Relaxed structures: Al0.125Ga0.875P/Al0.4375Ga0.5625P on Al0.4375Ga0.5625P(001)

Each layer is strained to the substrate's lattice, and an alloy is one quasirandom cell.

Bulk Al0.125Ga0.875P, strained in its (001) plane (Al0.125Ga0.875P), relaxed in r2SCAN+rVV10:
{"group": "C2", "cell": {"a": 10.894, "b": 10.894, "c": 10.871, "beta": 90.0}, "sites": [["Al", "4c", 0.1251, 0.8749, 0.8749], ["Ga", "4c", 0.1249, 0.3751, 0.8748], ["Ga", "4c", 0.1249, 0.3749, 0.3752], ["Ga", "4c", 0.1249, 0.1251, 0.6248], ["Ga", "4c", 0.125, 0.6249, 0.1251], ["Ga", "4c", 0.1251, 0.1251, 0.1253], ["Ga", "4c", 0.1251, 0.6249, 0.6249], ["Ga", "4c", 0.1251, 0.8751, 0.3752], ["P", "2a", 0, 0.25, 0], ["P", "2a", 0, 0.7499, 0], ["P", "2b", 0, 0.2502, 0.5], ["P", "2b", 0, 0.75, 0.5], ["P", "4c", 0, 0, 0.2502], ["P", "4c", 0.0001, 0.4999, 0.2502], ["P", "4c", 0.2499, 0.2501, 0.2503], ["P", "4c", 0.2499, 0.5, 0.4999], ["P", "4c", 0.2499, 0.25, 0.7499], ["P", "4c", 0.25, 0.5, 0.9999]]}

A superlattice of the two layers (14 Al, 34 Ga and 48 P atoms), relaxed in r2SCAN:
96
Lattice="7.7032 0 0 0 7.7032 0 0 0 32.6645" pbc="T T T"
Ga 0 3.854 0.675
Ga 3.852 3.854 0.678
Ga 3.852 7.702 0.678
Al 7.701 7.702 0.675
P 1.925 0 2.036
P 1.926 3.852 2.036
P 5.778 3.852 2.038
P 5.778 7.702 2.038
Ga 1.927 1.926 3.399
Al 5.776 1.925 3.397
Ga 1.927 5.777 3.398
Ga 5.776 5.776 3.398
P 0 1.926 4.756
P 3.852 1.927 4.757
P 0.001 5.777 4.757
P 3.851 5.777 4.758
Ga 0.002 0 6.117
Ga 3.85 0 6.116
Ga 0.002 3.852 6.117
Ga 3.85 3.852 6.116
P 5.777 0 7.474
P 1.927 3.853 7.474
P 5.776 3.852 7.472
P 1.926 7.702 7.476
Ga 1.926 1.928 8.832
Ga 5.777 1.928 8.832
Ga 1.926 5.776 8.832
Ga 5.777 5.776 8.832
P 0 1.926 10.192
P 3.851 1.926 10.191
P 0.001 5.778 10.19
P 3.85 5.778 10.189
Ga 0.001 3.853 11.549
Ga 3.851 3.853 11.548
Ga 3.85 7.702 11.549
Al -0.001 7.702 11.551
P 1.927 0 12.91
P 5.776 0 12.909
P 1.928 3.852 12.91
P 5.776 3.85 12.908
Ga 1.93 1.926 14.272
Al 5.776 1.925 14.27
Ga 1.929 5.777 14.27
Ga 5.774 5.776 14.267
P 0 1.926 15.632
P 3.853 1.927 15.635
P 3.853 5.777 15.632
P 7.702 5.777 15.629
Al 0.002 3.853 16.991
Ga 3.852 3.854 16.995
Al 0.002 7.701 16.991
Ga 3.852 7.701 16.995
P 5.778 0 18.354
P 1.927 3.852 18.355
P 5.778 3.852 18.353
P 1.925 7.702 18.357
Al 1.928 1.927 19.717
Ga 5.773 1.927 19.717
Ga 1.929 5.776 19.718
Ga 5.774 5.776 19.716
P 3.852 1.926 21.08
P 7.702 1.926 21.077
P 3.852 5.777 21.078
P 7.702 5.779 21.076
Al 7.702 -0.001 22.44
Ga 3.854 3.854 22.439
Ga 7.701 3.854 22.438
Ga 3.855 7.702 22.438
P 1.927 0 23.801
P 5.777 -0.001 23.804
P 1.927 3.852 23.802
P 5.776 3.851 23.804
Al 1.928 1.926 25.165
Al 5.775 1.925 25.169
Al 1.926 5.778 25.163
Ga 5.773 5.776 25.165
P 0 1.926 26.53
P 3.851 1.927 26.531
P 3.85 5.776 26.53
P 7.702 5.777 26.527
Al -0.001 3.854 27.892
Ga 3.854 3.854 27.896
Ga 3.854 7.701 27.896
Al 7.702 7.701 27.892
P 1.926 -0.001 29.256
P 5.778 0 29.259
P 1.927 3.852 29.254
P 5.778 3.852 29.257
Al 1.928 1.927 30.617
Ga 5.773 1.927 30.621
Ga 1.929 5.776 30.618
Ga 5.774 5.776 30.62
P 0.001 1.926 31.978
P 3.85 1.926 31.983
P 0.001 5.778 31.977
P 3.85 5.777 31.982
